Relaxed surfaces of Cs4Rb8SbAs7Cu12O32 (R3m)

Miller indices refer to the conventional cell with roughly a = 12.3 Å, c = 26.8 Å. A slab's termination, or an adsorbate's site, needn't be the most stable one. Unless it was free, the lattice is the bulk crystal's, which may come from another functional.

A (0001) slab (14 As, 8 Cs, 24 Cu, 64 O, 16 Rb and 2 Sb atoms), relaxed in r2SCAN with the first 76 atoms held:
128
Lattice="12.3544 0 0 -6.1772 10.6993 0 0 0 34.131" pbc="T T F"
Cu 1.546 0.893 12.648
Cu 10.808 0.893 12.648
Cu -1.646 6.183 12.645
Cu 1.646 6.183 12.645
Cu 6.177 8.914 12.648
Cu 0 9.033 12.645
Cu 4.635 0.884 12.663
Cu 7.719 0.884 12.663
Cu 3.083 3.572 12.663
Cu 9.271 3.572 12.663
Cu 4.625 6.243 12.663
Cu 7.729 6.243 12.663
O 1.394 0.805 14.466
O 4.783 0.811 14.486
O 7.572 0.811 14.486
O 10.961 0.805 14.466
O 3.094 3.736 14.486
O 9.261 3.736 14.486
O -1.71 6.145 14.475
O 1.71 6.145 14.475
O 4.488 6.152 14.486
O 7.866 6.152 14.486
O 0 9.108 14.475
O 6.177 9.09 14.466
Rb 6.177 3.566 14.618
Rb 0 3.578 14.81
Rb -3.078 8.91 14.81
Rb 3.078 8.91 14.81
As 0 0 15.068
As 6.177 0.012 15.096
As 3.099 5.343 15.096
As 9.255 5.343 15.096
O 0 0 16.712
O -3.084 5.353 16.74
O 3.084 5.353 16.74
O 0 10.693 16.74
Cs 3.057 1.765 17.063
Cs 9.297 1.765 17.063
Cs 0 7.133 17.068
Cs 6.177 7.169 17.063
O 6.177 3.566 17.202
O 0 3.55 17.462
O -3.103 8.924 17.462
O 3.103 8.924 17.462
Sb 6.177 3.566 19.035
As 0 3.557 19.107
As -3.096 8.921 19.107
As 3.096 8.921 19.107
Rb 0 0 19.358
Rb -3.027 5.385 19.389
Rb 3.027 5.385 19.389
Rb 0 10.629 19.389
O 4.633 2.675 19.705
O 7.722 2.675 19.705
O -1.393 2.76 19.715
O 1.393 2.76 19.715
O 0 5.173 19.7
O 6.177 5.35 19.705
O -4.484 8.113 19.715
O -1.697 8.113 19.7
O 1.697 8.113 19.7
O 4.484 8.113 19.715
O -3.091 10.526 19.715
O 3.091 10.526 19.715
Cu 3.094 0.006 21.536
Cu 9.26 0.006 21.536
Cu 4.531 2.616 21.518
Cu 7.823 2.616 21.518
Cu 1.552 2.677 21.536
Cu 10.803 2.677 21.536
Cu 0 5.348 21.521
Cu 6.177 5.467 21.518
Cu -1.546 8.025 21.521
Cu 1.546 8.025 21.521
Cu 4.635 8.017 21.536
Cu 7.719 8.017 21.536
O 0 6.71 8.349
Cs 3.146 5.258 8.409
Cs 9.208 5.258 8.409
O 3.092 2.019 8.591
O 9.263 2.019 8.591
O 6.177 6.887 8.586
As 3.099 1.85 10.224
As 9.255 1.85 10.224
Rb 0 3.308 10.245
As 6.177 7.045 10.228
Sb 0 7.067 10.159
Rb -3.194 9.108 10.322
Rb 3.194 9.108 10.322
Rb 6.177 3.386 10.404
O 1.709 1.029 10.827
O 4.47 1.018 10.84
O 7.884 1.018 10.84
O 10.645 1.029 10.827
O -1.572 6.22 10.833
O 1.572 6.22 10.833
O 4.774 6.264 10.843
O 7.581 6.264 10.843
O 6.177 8.662 10.815
O 0 8.856 10.815
O 3.102 3.452 10.859
O 9.252 3.452 10.859
O 4.478 2.633 23.344
O 7.876 2.633 23.344
O 0 5.456 23.322
O 6.177 5.471 23.327
O -1.38 7.885 23.34
O 1.38 7.885 23.34
O 3.079 0.237 23.371
O 9.275 0.237 23.371
O 1.675 2.636 23.357
O 10.68 2.636 23.357
O 4.797 7.893 23.36
O 7.558 7.893 23.36
Rb -3.093 5.52 23.791
Rb 3.093 5.52 23.791
Rb 0 10.522 23.893
Rb 6.177 10.525 23.895
As 3.079 1.846 23.971
As 9.276 1.846 23.971
As 0 7.062 23.956
As 6.177 7.071 23.977
O 3.083 2.006 25.612
O 9.272 2.006 25.612
O 0 6.896 25.588
O 6.177 6.895 25.608
Cs 0 3.614 25.732
Cs 6.177 3.607 25.709

A (11-20) slab (14 As, 8 Cs, 24 Cu, 64 O, 16 Rb and 2 Sb atoms), relaxed in r2SCAN with the first 44 atoms held:
128
Lattice="11.3846 0 0 -2.0223 16.6778 0 0 0 28.756" pbc="T T F"
O -0.32 3.286 12.683
O 4.996 5.051 12.682
O 4.38 11.633 12.684
Cu 9.702 2.078 12.835
Cu 6.363 6.256 12.841
Cu 3.005 10.433 12.832
O 9.616 13.45 12.834
Cu -0.393 14.631 12.935
O 8.338 0.87 12.986
O 7.727 7.47 12.978
O 1.647 9.218 12.983
O 1.011 15.807 13
Rb 6.387 2.801 14.317
Cs 2.306 4.165 14.346
Cu 0.008 -0.001 14.373
As 3.014 0.143 14.389
O 1.532 1.014 14.383
O 4.302 1.166 14.373
Rb 9.707 5.523 14.388
O 0.399 7.174 14.364
O 3.158 7.337 14.376
As 1.678 8.207 14.37
Cu 4.689 8.338 14.383
As 7.695 8.482 14.367
O 6.213 9.353 14.373
O 8.983 9.505 14.383
Rb -0.317 11.14 14.439
Cs 6.987 12.504 14.41
Rb 3.004 13.862 14.368
O 5.08 15.513 14.392
O 7.839 15.676 14.38
As 6.359 16.546 14.386
O 8.35 0.879 15.773
Cu 6.311 6.292 15.821
O 7.714 7.468 15.756
O 1.635 9.209 15.769
O 1.023 15.809 15.778
Cu 9.709 2.094 15.924
O 4.935 5.111 15.922
Cu 2.999 10.417 15.921
Cu -0.341 14.595 15.915
O -0.301 3.294 16.072
O 4.361 11.625 16.073
O 9.677 13.39 16.074
As 1.414 8.601 7.941
As 2.631 0.258 8.031
O 3.798 1.485 8.107
O 0.774 7.081 8.057
O 1.11 1.181 8.324
Rb 6.413 1.969 8.288
Cu 10.773 0.769 8.529
Cs 2.285 4.031 8.532
Rb 9.657 5.976 8.499
O 9.016 0.322 8.578
O 1.839 9.023 9.543
O 0.826 16.1 9.594
O 7.715 7.373 9.652
O 8.444 0.926 9.832
O 9.663 13.585 9.813
Cu -0.372 14.784 9.775
O 10.944 3.514 9.91
O 4.931 5.186 9.91
Cu 6.453 6.255 9.903
Cu 2.931 10.435 9.88
O 4.312 11.612 9.938
Cu 9.612 2.263 10.045
Rb 6.337 9.583 10.923
O 6.454 3.209 11.14
Rb 7.583 15.341 11.057
O 3.675 3.107 11.241
As 4.984 4.104 11.245
Cu 7.97 4.25 11.224
Rb 1.682 1.341 11.337
O 8.364 11.105 11.316
Sb 9.702 12.356 11.258
As 4.323 12.653 11.294
O 5.565 13.727 11.336
As -0.394 4.402 11.382
O 9.501 5.249 11.449
O 0.887 5.43 11.381
Rb 2.983 7.048 11.353
O -0.058 11.368 11.384
Cu 1.399 12.426 11.354
O 2.845 13.523 11.395
Cs 3.565 16.485 11.396
Cs 10.246 8.428 11.48
Cs 5.564 0.089 17.276
O 2.798 13.588 17.307
O 3.683 2.766 17.44
O 6.645 3.029 17.372
Cu 8.102 4.088 17.402
O 9.548 5.184 17.361
O 0.884 5.388 17.42
Cs 10.269 8.146 17.36
Rb 6.363 9.68 17.419
As 4.288 12.741 17.374
O 5.568 13.769 17.375
Rb 7.665 15.387 17.402
Sb 5.021 4.018 17.498
As -0.358 4.314 17.462
O 8.356 11.446 17.514
As 9.665 12.443 17.511
Cu 1.266 12.589 17.532
O -0.249 11.548 17.615
Rb 2.902 7.002 17.699
Rb 1.656 1.244 17.833
Cu 2.908 10.602 18.711
O -0.369 3.273 18.818
O 4.241 11.853 18.846
O 9.612 13.525 18.846
Cu 9.634 2.096 18.876
O 4.982 5.246 18.943
O 1.74 9.265 18.924
Cu -0.251 14.593 18.852
Cu 6.331 6.445 18.981
O 1.012 15.712 19.104
O 8.543 0.684 19.213
O 7.53 7.761 19.162
O 2.313 8.661 20.178
Cu 4.069 9.107 20.227
Cs 6.967 12.37 20.223
Rb 2.953 14.315 20.257
O 5.791 9.52 20.431
Rb -0.29 10.308 20.468
O 8.479 9.824 20.649
As 7.312 8.597 20.725
O 5.455 15.42 20.699
As 8.117 0.262 20.815

A (11-20) slab (14 As, 8 Cs, 24 Cu, 64 O, 16 Rb and 2 Sb atoms), relaxed in r2SCAN with the first 44 atoms held:
128
Lattice="11.3846 0 0 -2.0223 16.6778 0 0 0 28.756" pbc="T T F"
O -0.32 3.286 12.683
O 4.996 5.051 12.682
O 4.38 11.633 12.684
Cu 9.702 2.078 12.835
Cu 6.363 6.256 12.841
Cu 3.005 10.433 12.832
O 9.616 13.45 12.834
Cu -0.393 14.631 12.935
O 8.338 0.87 12.986
O 7.727 7.47 12.978
O 1.647 9.218 12.983
O 1.011 15.807 13
Rb 6.387 2.801 14.317
Cs 2.306 4.165 14.346
Cu 0.008 -0.001 14.373
As 3.014 0.143 14.389
O 1.532 1.014 14.383
O 4.302 1.166 14.373
Rb 9.707 5.523 14.388
O 0.399 7.174 14.364
O 3.158 7.337 14.376
As 1.678 8.207 14.37
Cu 4.689 8.338 14.383
As 7.695 8.482 14.367
O 6.213 9.353 14.373
O 8.983 9.505 14.383
Rb -0.317 11.14 14.439
Cs 6.987 12.504 14.41
Rb 3.004 13.862 14.368
O 5.08 15.513 14.392
O 7.839 15.676 14.38
As 6.359 16.546 14.386
O 8.35 0.879 15.773
Cu 6.311 6.292 15.821
O 7.714 7.468 15.756
O 1.635 9.209 15.769
O 1.023 15.809 15.778
Cu 9.709 2.094 15.924
O 4.935 5.111 15.922
Cu 2.999 10.417 15.921
Cu -0.341 14.595 15.915
O -0.301 3.294 16.072
O 4.361 11.625 16.073
O 9.677 13.39 16.074
As 1.411 8.608 7.948
As 2.616 0.261 8.029
O 3.792 1.482 8.084
O 0.756 7.095 8.069
Rb 6.402 1.988 8.29
O 1.118 1.21 8.363
O 9 0.443 8.48
Cu 10.779 0.755 8.451
Cs 2.278 4.032 8.534
Rb 9.647 5.972 8.509
O 1.847 9.026 9.548
O 7.698 7.377 9.642
O 0.828 16.102 9.59
O 8.451 0.899 9.797
O 9.673 13.581 9.817
Cu -0.359 14.779 9.79
O 10.924 3.521 9.911
O 4.932 5.172 9.907
Cu 6.437 6.256 9.888
Cu 2.936 10.442 9.883
O 4.321 11.614 9.939
Cu 9.591 2.264 10.05
Rb 6.341 9.581 10.921
Rb 7.599 15.34 11.053
O 3.669 3.106 11.248
O 6.448 3.198 11.154
As 4.982 4.098 11.249
Cu 7.968 4.234 11.246
Rb 1.666 1.343 11.334
O 8.376 11.095 11.315
Sb 9.709 12.352 11.261
As 4.333 12.654 11.295
O 5.58 13.722 11.339
As -0.404 4.404 11.383
O 0.875 5.435 11.379
Rb 2.979 7.041 11.352
O -0.047 11.37 11.393
Cu 1.41 12.429 11.355
O 2.855 13.527 11.392
Cs 3.556 16.493 11.389
O 9.491 5.249 11.468
Cs 10.251 8.424 11.482
Cs 5.569 0.086 17.274
O 2.787 13.588 17.288
O 3.695 2.756 17.441
O 6.656 3.031 17.363
Cu 8.113 4.09 17.401
O 9.559 5.188 17.364
O 0.899 5.383 17.417
Cs 10.259 8.154 17.367
Rb 6.348 9.682 17.422
As 4.277 12.743 17.373
O 5.556 13.774 17.377
Rb 7.661 15.379 17.404
Sb 5.028 4.013 17.495
As -0.349 4.315 17.461
O 8.35 11.445 17.508
As 9.663 12.437 17.507
Cu 1.265 12.573 17.51
O -0.255 11.537 17.602
Rb 2.917 7.001 17.703
Rb 1.66 1.243 17.835
Cu 2.888 10.603 18.706
O -0.36 3.275 18.817
O 4.22 11.86 18.845
O 9.613 13.511 18.849
Cu 9.64 2.103 18.873
O 4.992 5.242 18.939
Cu -0.267 14.595 18.868
Cu 6.345 6.44 18.966
O 1.748 9.238 18.959
O 0.994 15.716 19.114
O 8.551 0.688 19.208
O 7.532 7.763 19.166
Cs 6.959 12.37 20.222
Rb 2.943 14.311 20.247
O 2.297 8.782 20.276
Cu 4.076 9.094 20.305
O 5.799 9.549 20.393
Rb -0.301 10.327 20.466
As 7.297 8.6 20.727
O 8.473 9.821 20.672
O 5.437 15.434 20.687
As 8.115 0.269 20.808

A (0001) slab (14 As, 8 Cs, 24 Cu, 64 O, 16 Rb and 2 Sb atoms), relaxed in r2SCAN with the first 64 atoms held:
128
Lattice="12.3544 0 0 -6.1772 10.6993 0 0 0 33.8033" pbc="T T F"
Cu 1.546 0.893 12.648
Cu 10.808 0.893 12.648
Cu -1.646 6.183 12.645
Cu 1.646 6.183 12.645
Cu 6.177 8.914 12.648
Cu 0 9.033 12.645
Cu 4.635 0.884 12.663
Cu 7.719 0.884 12.663
Cu 3.083 3.572 12.663
Cu 9.271 3.572 12.663
Cu 4.625 6.243 12.663
Cu 7.729 6.243 12.663
O 1.394 0.805 14.466
O 4.783 0.811 14.486
O 7.572 0.811 14.486
O 10.961 0.805 14.466
O 3.094 3.736 14.486
O 9.261 3.736 14.486
O -1.71 6.145 14.475
O 1.71 6.145 14.475
O 4.488 6.152 14.486
O 7.866 6.152 14.486
O 0 9.108 14.475
O 6.177 9.09 14.466
Rb 6.177 3.566 14.618
Rb 0 3.578 14.81
Rb -3.078 8.91 14.81
Rb 3.078 8.91 14.81
As 0 0 15.068
As 6.177 0.012 15.096
As 3.099 5.343 15.096
As 9.255 5.343 15.096
O 0 0 16.712
O -3.084 5.353 16.74
O 3.084 5.353 16.74
O 0 10.693 16.74
Cs 3.057 1.765 17.063
Cs 9.297 1.765 17.063
Cs 0 7.133 17.068
Cs 6.177 7.169 17.063
O 6.177 3.566 17.202
O 0 3.55 17.462
O -3.103 8.924 17.462
O 3.103 8.924 17.462
Sb 6.177 3.566 19.035
As 0 3.557 19.107
As -3.096 8.921 19.107
As 3.096 8.921 19.107
Rb 0 0 19.358
Rb -3.027 5.385 19.389
Rb 3.027 5.385 19.389
Rb 0 10.629 19.389
O 4.633 2.675 19.705
O 7.722 2.675 19.705
O -1.393 2.76 19.715
O 1.393 2.76 19.715
O 0 5.173 19.7
O 6.177 5.35 19.705
O -4.484 8.113 19.715
O -1.697 8.113 19.7
O 1.697 8.113 19.7
O 4.484 8.113 19.715
O -3.091 10.526 19.715
O 3.091 10.526 19.715
O 0 7.133 8.071
Cs 0 0 8.519
Cs -3.078 5.356 8.455
Cs 3.078 5.356 8.455
Cs 0 10.686 8.455
O 3.082 1.779 8.552
O 9.272 1.779 8.552
O 6.177 7.141 8.552
Sb 0 7.133 9.985
As 3.092 1.785 10.206
As 9.263 1.785 10.206
As 6.177 7.129 10.206
O 1.693 0.978 10.811
O 4.486 0.987 10.819
O 7.869 0.987 10.819
O 10.661 0.978 10.811
O 3.097 3.391 10.819
O 9.257 3.391 10.819
Rb 6.177 3.566 10.816
O -1.557 6.234 10.83
O 1.557 6.234 10.83
O 4.789 6.321 10.819
O 7.566 6.321 10.819
O 6.177 8.744 10.811
O 0 8.931 10.83
Rb 0 3.621 10.878
Rb -3.041 8.889 10.878
Rb 3.041 8.889 10.878
Cu 4.526 2.613 21.527
Cu 7.829 2.613 21.527
Cu -1.522 2.668 21.549
Cu 1.522 2.668 21.549
Cu 0 5.338 21.533
Cu 6.177 5.474 21.527
Cu -4.628 8.048 21.549
Cu -1.554 8.03 21.533
Cu 1.554 8.03 21.533
Cu 4.628 8.048 21.549
Cu -3.106 10.683 21.549
Cu 3.106 10.683 21.549
O 3.053 0.156 23.338
O 9.301 0.156 23.338
O 1.662 2.566 23.338
O 4.444 2.566 23.321
O 7.911 2.566 23.321
O 10.692 2.566 23.338
O 0 5.524 23.319
O 6.177 5.568 23.321
O -1.394 7.937 23.319
O 1.394 7.937 23.319
O 4.786 7.977 23.338
O 7.569 7.977 23.338
As 0 7.133 23.94
As 3.056 1.765 23.962
As 9.298 1.765 23.962
As 6.177 7.17 23.962
Rb -3.079 5.355 24.73
Rb 3.079 5.355 24.73
Rb 0 10.689 24.73
Rb 0 0 24.77
O 3.061 1.767 25.594
O 9.294 1.767 25.594
O 0 7.133 25.572
O 6.177 7.165 25.594

A (10-11) slab (14 As, 8 Cs, 24 Cu, 64 O, 16 Rb and 2 Sb atoms), relaxed in r2SCAN with the first 71 atoms held:
128
Lattice="11.3846 0 0 -4.6811 10.3776 0 0 0 36.2703" pbc="T T F"
Rb 4.998 0.376 12.416
Rb 8.416 5.667 12.416
O 6.45 3.187 12.501
Cs 9.079 1.489 13.204
Cs 1.031 6.688 13.172
Cu -2.999 9.291 13.177
Cu 5.074 4.076 13.286
Rb 1.677 2.606 13.979
O 3.671 4.983 14.038
Rb 5.018 7.777 13.979
O -4.361 10.171 14.018
O -0.399 3.918 14.981
O 2.968 9.13 14.981
O 6.388 1.211 15.069
O 8.226 4.056 15.069
O -1.635 6.389 15.063
O 0.207 9.24 15.063
As -1.678 4.752 15.591
As 1.682 9.954 15.591
Cu 5.022 2.274 15.659
Cu 6.695 4.865 15.659
Cu -2.999 7.45 15.661
Cu -1.321 10.048 15.661
As -4.326 10.148 15.736
As 3.689 4.971 15.757
O 1.833 0.475 16.258
O 10.458 0.598 16.349
O 3.658 3.331 16.271
O 5.171 5.674 16.271
O 7.024 8.511 16.258
O 2.402 5.803 16.354
Rb 8.396 1.93 17.335
O -1.647 4.738 17.308
Rb 0.317 7.149 17.282
O 1.707 9.93 17.308
Cs 1.012 2.986 18.117
Cs 4.398 8.228 18.117
Cu 5.022 0.427 18.153
Cu 8.379 5.625 18.153
Rb 5.175 4.011 18.877
O 3.658 1.32 18.985
O 7.004 6.501 18.985
Rb -3.004 9.294 18.959
O 3.161 5.312 19.841
O 10.986 0.258 19.923
O 0.093 5.455 19.947
O 1.769 8.05 19.947
O 8.226 0.382 20.03
O 9.738 2.722 20.03
As 9.706 1.084 20.543
Sb 1.732 6.235 20.524
Cu 6.695 1.182 20.631
Cu 8.379 3.789 20.631
Cu -1.393 6.295 20.568
Cu 0.393 9.06 20.568
As 3.689 1.307 20.704
As 7.029 6.477 20.704
O 5.171 2.003 21.227
O 7.004 4.84 21.227
O -2.867 7.169 21.216
O -1.011 10.043 21.216
O 2.402 2.12 21.326
O 5.759 7.317 21.326
O 9.75 1.056 22.263
Rb 0.317 3.4 22.344
Rb 3.735 8.691 22.344
O 1.769 6.211 22.429
Cu 8.386 1.937 23.104
Cs 4.398 4.513 23.132
Cs -3.65 9.712 23.1
Cu 0.393 7.1 23.213
Cs 8.89 5.372 8.539
Rb 9.719 0.903 9.148
O 1.074 3.288 9.063
Rb 1.815 6.507 9.125
O 3.627 8.742 9.199
Cu 2.832 2.714 9.405
O 7.591 2.457 9.601
O -0.548 7.45 9.952
O 6.37 5.128 10.169
O -3.238 7.717 10.194
O -1.634 10.045 10.155
O 4.467 2.652 10.346
Sb 6.274 3.274 10.582
As -1.719 8.407 10.615
As 0.437 3.428 10.667
O -1.078 4.092 10.705
Cu 1.681 0.696 10.791
Cu 4.969 6.059 10.844
Cu 6.692 8.582 10.861
As 3.663 8.739 10.863
O 0.358 1.843 11.335
Cu 3.391 3.988 11.352
O 3.596 7.084 11.432
O 5.173 9.389 11.43
O 1.542 4.36 11.594
O 2.481 9.567 11.67
O -1.637 8.368 12.341
Rb 8.402 5.557 23.817
O 6.986 2.803 23.921
O -0.989 7.922 24.128
Rb 4.842 0.421 24.295
O 2.086 3.903 24.773
O 6.417 6.989 24.787
O 0.158 1.885 24.86
Cu 0.994 5.458 24.956
O 3.67 7.016 24.972
O 5.143 9.376 25.122
Cu 9.976 2.618 25.441
Cu 8.439 0.095 25.564
As 1.554 2.521 25.643
As 7.043 2.75 25.644
Cu 2.111 7.708 25.588
As 5.147 7.706 25.585
O 2.671 1.31 25.689
As -0.85 7.682 25.833
O -0.738 5.94 25.941
O 7.017 1.107 26.096
O 8.524 3.494 26.105
O 5.797 3.634 26.274
O 0.601 8.403 26.332
O -2.187 8.19 26.642
Cu -0.039 4.476 26.864
Rb -4.134 10.053 27.099
O 1.087 3.042 27.228
Rb 3.653 4.914 27.199
O 5.23 7.52 27.245
Cs 7.638 5.859 27.65

A (11-23) slab (21 As, 12 Cs, 36 Cu, 96 O, 24 Rb and 3 Sb atoms), relaxed in r2SCAN with the first 80 atoms held:
192
Lattice="11.3846 0 0 -4.6811 20.3214 0 0 0 31.5998" pbc="T T F"
O 9.852 3.228 13.029
O 1.814 13.383 13.005
O 7.083 3.3 13.164
O -0.945 13.459 13.172
O 0.32 8.253 13.26
O 3.658 18.425 13.27
Cs 1.012 20.302 13.327
Cu 1.682 5.076 13.365
Cs -2.306 10.13 13.379
Cu 5.074 15.349 13.363
O 3.034 1.905 13.477
O 7.649 6.874 13.592
O 6.45 11.955 13.595
O -0.399 17.04 13.569
O 4.888 6.93 13.717
O -3.158 17.096 13.723
O 0.32 5.711 14.404
O 3.671 15.891 14.409
Rb 9.856 0.504 14.49
As 6.363 7.294 14.527
As -1.678 17.458 14.514
Cu 1.676 2.266 14.647
Rb 4.998 4.022 14.632
Cu 3.36 7.342 14.633
Rb 1.677 10.725 14.6
Cu 6.695 17.5 14.639
As 0.355 7.394 14.747
Cu 5.074 12.348 14.714
Rb -2.969 14.161 14.732
As 3.689 17.573 14.763
O 6.388 8.976 14.87
O -1.647 19.138 14.866
O 1.833 7.754 15.547
O 5.171 17.925 15.56
O -0.926 7.816 15.687
O 2.402 17.979 15.703
O 0.301 2.623 15.801
O 3.671 12.771 15.812
Cs 9.079 4.554 15.888
Cu 5.022 9.616 15.904
Cs 1.031 14.682 15.89
Cu -3.005 19.774 15.913
O 7.842 1.169 15.967
O 6.388 6.436 16.013
O -1.635 16.593 16.001
O 4.774 1.242 16.129
O -0.399 11.381 16.116
O 8.226 11.459 16.26
O 0.301 0.08 16.946
Sb 6.413 1.64 17.014
O 3.658 10.239 16.954
Cu 3.288 1.67 17.082
Rb 1.677 5.074 17.143
As -1.678 11.811 17.055
Rb 5.018 15.238 17.127
Cu 5.022 6.785 17.177
Rb 8.396 8.497 17.199
Cu 6.695 11.876 17.169
Cu -2.999 16.951 17.166
Rb 0.317 18.598 17.217
As 0.326 1.764 17.289
As 3.689 11.921 17.307
O 6.45 3.506 17.397
O -1.635 13.497 17.394
O 1.814 2.117 18.075
O 5.171 12.283 18.099
O 10.44 2.192 18.242
O 2.402 12.355 18.234
O 3.658 7.158 18.34
O 7.024 17.308 18.329
Cu 5.074 4.083 18.433
Cs 1.012 9.036 18.396
Cu -2.999 14.131 18.434
Cs 4.398 19.185 18.448
O -1.647 10.96 18.546
O -0.399 5.773 18.639
O 6.45 0.689 18.664
O 2.968 15.929 18.662
O 8.226 5.829 18.793
O 0.207 15.985 18.787
Cs 2.25 0.536 8.446
O 0.321 19.949 8.384
O 4.29 7.909 8.609
Cs 5.507 10.673 8.558
O -3.745 18.086 8.613
O 1.504 7.765 8.805
O 4.863 18.021 8.806
Cu 1.97 16.279 8.934
O -0.182 4.71 8.967
Cu -1.384 6.035 8.957
O 3.164 14.956 9.021
O 0.394 17.192 9.005
O 8.466 6.955 9.147
Rb 5.701 15.295 9.303
Rb 2.339 4.999 9.427
As 2.969 8.283 9.515
As 8.376 8.694 9.455
As 6.336 18.522 9.517
Rb 6.501 1.577 9.568
Rb -1.399 11.665 9.56
As 0.345 18.806 9.59
Cu -0.024 8.248 9.67
Cu 3.337 18.421 9.708
Cu 9.956 3.889 9.913
O 2.942 9.968 9.87
Cu 1.89 14.101 9.901
O 6.336 20.207 9.86
O -1.511 8.883 10.46
O 1.818 18.984 10.524
O 7.15 8.86 10.63
O 8.331 3.541 10.71
O 7.693 12.55 10.663
O 0.275 13.677 10.688
O -0.922 18.956 10.67
Cu 9.669 0.459 10.935
Cs 6.008 5.967 10.853
Cs -2.085 16.131 10.856
O 4.234 2.359 10.962
O 3.106 7.466 11.033
Cu 1.621 10.562 10.969
O 6.456 17.708 11.039
O 4.746 12.404 11.06
O 1.509 2.388 11.175
Sb 6.379 12.891 11.92
O 8.341 1.119 12.004
As 2.991 2.754 11.974
Cu -0.031 2.881 12.033
O 0.294 11.272 12.016
Cu 3.256 12.944 11.952
Rb 9.743 6.359 12.14
Cu 1.717 7.839 12.152
Rb 5.033 9.496 12.19
Rb 1.742 16.453 12.188
Cu 5.054 18.034 12.152
Rb -2.975 19.764 12.168
As 8.367 2.818 12.263
O 3.039 4.434 12.321
As 0.326 12.974 12.251
O 6.425 14.754 12.299
O 3.622 4.567 19.412
O -1.583 8.162 19.403
O 6.974 14.738 19.418
As 9.711 6.441 19.493
Rb 0.231 12.853 19.499
As 1.675 16.295 19.639
Cu 5.03 1.167 19.675
Rb 8.372 3.1 19.726
Cu 6.67 6.225 19.66
Cu 8.404 11.369 19.723
Cu -1.36 16.314 19.653
As 3.679 6.236 19.794
As 7.037 16.412 19.797
Rb -2.882 19.669 19.778
O 1.718 17.974 20.026
Rb 4.524 9.484 20.416
O 5.152 6.536 20.625
O -2.865 16.718 20.601
O 3.625 1.635 20.711
Cs 0.989 3.253 20.795
O 2.408 6.543 20.796
Cu -1.375 9.453 20.776
Cs 4.281 13.388 20.775
O 5.762 16.742 20.794
O 10.912 0.143 20.913
O 7.142 11.72 20.944
Cu 0.417 18.828 21.008
O 1.739 15.463 21.142
O 9.542 6.231 21.199
O 1.904 9.867 21.16
Cu 8.364 7.708 21.584
O 3.606 20.213 21.696
O 7.151 9.047 21.845
O 1.591 12.705 21.919
As 9.79 0.714 21.989
Cu 0.54 14.255 22.033
O -0.937 19.536 22.02
O 9.623 2.359 22.112
O -0.69 10.581 22.061
Cu 6.714 0.592 22.213
Rb 3.609 17.457 22.219
As 3.727 0.906 22.288
Rb 4.64 4.106 22.316
As 6.964 10.684 22.335
Rb 0.571 7.446 22.389
Rb 7.773 14.441 22.354
Sb 1.28 10.901 22.601
O -0.979 13.643 22.685
O 5.406 10.94 22.81
Cu -1.677 12.022 22.782
O 5.259 1.415 22.899
O 2.496 1.566 23.147
O 8.168 11.189 23.429
